Relaxed structures from a DFT study of SiF adsorbed on Si-terminated tetragonal WSi2(112)

They can include metastable forms and reference structures, such as a clean host or a free molecule. Learned potentials proposed many of the starting structures, and made any amorphous part.

A slab (FSi61W24), relaxed in rev-vdW-DF2 with the first 48 atoms held:
86
Lattice="12.8777 0 0 -3.2607 9.6582 0 0 0 25" pbc="T T F"
Si 3.079 3.092 6
Si 9.518 3.092 6
Si -0.154 6.311 6
Si 6.285 6.311 6
Si 3.051 9.531 6
Si 9.49 9.531 6
Si 5.51 2.3 6.67
Si 11.949 2.3 6.67
Si 2.276 5.519 6.67
Si 8.715 5.519 6.67
Si -0.957 8.739 6.67
Si 5.482 8.739 6.67
W 1.479 1.485 7.322
W 7.918 1.485 7.322
W 4.685 4.705 7.322
W 11.124 4.705 7.322
W 1.451 7.924 7.322
W 7.89 7.924 7.322
Si 3.887 0.671 7.973
Si 10.326 0.671 7.973
Si 0.654 3.89 7.973
Si 7.093 3.89 7.973
Si 3.86 7.109 7.973
Si 10.299 7.109 7.973
Si 3.085 3.098 8.643
Si 9.524 3.098 8.643
Si -0.148 6.317 8.643
Si 6.29 6.317 8.643
Si 3.057 9.537 8.643
Si 9.496 9.537 8.643
W 5.493 2.283 9.294
W 11.932 2.283 9.294
W 2.26 5.503 9.294
W 8.699 5.503 9.294
W -0.973 8.722 9.294
W 5.465 8.722 9.294
Si 1.462 1.468 9.946
Si 7.901 1.468 9.946
Si 4.668 4.688 9.946
Si 11.107 4.688 9.946
Si 1.435 7.907 9.946
Si 7.874 7.907 9.946
Si 3.893 0.676 10.616
Si 10.332 0.676 10.616
Si 0.66 3.896 10.616
Si 7.099 3.896 10.616
Si 3.866 7.115 10.616
Si 10.304 7.115 10.616
W 3.093 3.078 11.337
W 9.516 3.086 11.266
W -0.163 6.313 11.265
W 6.279 6.31 11.277
W 3.055 9.53 11.286
W 9.48 9.532 11.279
Si 11.941 2.292 11.882
Si 2.283 5.513 11.884
Si 8.71 5.525 11.874
Si -0.974 8.725 11.861
Si 5.473 8.728 11.882
Si 5.494 2.293 11.985
Si 7.941 1.472 12.628
Si 11.079 4.68 12.741
Si 1.41 7.909 12.723
Si 7.864 7.891 12.749
Si 1.438 1.486 12.753
Si 4.696 4.695 12.767
W 3.902 0.653 13.218
W 10.345 0.708 13.19
W 0.651 3.938 13.166
W 7.16 3.925 13.174
W 10.316 7.134 13.178
W 3.894 7.151 13.185
Si 9.488 3.071 13.884
Si 2.952 3.253 13.935
Si -0.218 6.311 13.874
Si 6.281 6.264 13.898
Si 3.011 9.486 13.906
Si 9.44 9.553 13.892
Si -1.079 8.887 14.331
Si 11.876 2.507 14.402
Si 8.784 5.554 14.382
Si 2.109 5.827 14.397
Si 5.673 8.653 14.388
Si 6.134 2.135 14.626
Si 4.005 1.833 15.412
F 3.37 1.635 16.884

A slab (FSi61W24), relaxed in rev-vdW-DF2 with the first 48 atoms held:
86
Lattice="12.8777 0 0 -3.2607 9.6582 0 0 0 25" pbc="T T F"
Si 3.079 3.092 6
Si 9.518 3.092 6
Si -0.154 6.311 6
Si 6.285 6.311 6
Si 3.051 9.531 6
Si 9.49 9.531 6
Si 5.51 2.3 6.67
Si 11.949 2.3 6.67
Si 2.276 5.519 6.67
Si 8.715 5.519 6.67
Si -0.957 8.739 6.67
Si 5.482 8.739 6.67
W 1.479 1.485 7.322
W 7.918 1.485 7.322
W 4.685 4.705 7.322
W 11.124 4.705 7.322
W 1.451 7.924 7.322
W 7.89 7.924 7.322
Si 3.887 0.671 7.973
Si 10.326 0.671 7.973
Si 0.654 3.89 7.973
Si 7.093 3.89 7.973
Si 3.86 7.109 7.973
Si 10.299 7.109 7.973
Si 3.085 3.098 8.643
Si 9.524 3.098 8.643
Si -0.148 6.317 8.643
Si 6.29 6.317 8.643
Si 3.057 9.537 8.643
Si 9.496 9.537 8.643
W 5.493 2.283 9.294
W 11.932 2.283 9.294
W 2.26 5.503 9.294
W 8.699 5.503 9.294
W -0.973 8.722 9.294
W 5.465 8.722 9.294
Si 1.462 1.468 9.946
Si 7.901 1.468 9.946
Si 4.668 4.688 9.946
Si 11.107 4.688 9.946
Si 1.435 7.907 9.946
Si 7.874 7.907 9.946
Si 3.893 0.676 10.616
Si 10.332 0.676 10.616
Si 0.66 3.896 10.616
Si 7.099 3.896 10.616
Si 3.866 7.115 10.616
Si 10.304 7.115 10.616
W 3.072 3.09 11.283
W 9.514 3.084 11.283
W -0.166 6.312 11.283
W 6.293 6.311 11.289
W 3.052 9.538 11.292
W 9.488 9.522 11.305
Si 5.513 2.295 11.886
Si 11.931 2.304 11.899
Si 2.267 5.52 11.879
Si 8.714 5.496 11.896
Si -0.968 8.741 11.895
Si 5.47 8.725 11.931
Si 7.914 7.871 12.516
Si 1.491 1.488 12.716
Si 7.899 1.48 12.732
Si 4.645 4.678 12.729
Si 1.414 7.883 12.732
Si 11.11 4.662 12.752
W 3.912 0.72 13.187
W 10.383 0.664 13.191
W 0.688 3.949 13.182
W 7.132 3.931 13.199
W 3.873 7.131 13.17
W 10.324 7.143 13.189
Si 9.543 3 13.918
Si 3.047 3.091 13.908
Si -0.17 6.278 13.908
Si 6.223 6.292 13.921
Si 2.929 9.503 13.891
Si 9.54 9.513 13.916
Si -0.63 2.209 14.414
Si 5.439 2.524 14.397
Si 9.05 5.331 14.402
Si 2.38 5.555 14.395
Si -0.714 8.649 14.419
Si 5.163 9.057 14.508
Si 7.383 8.326 14.879
F 7.937 8.162 16.391
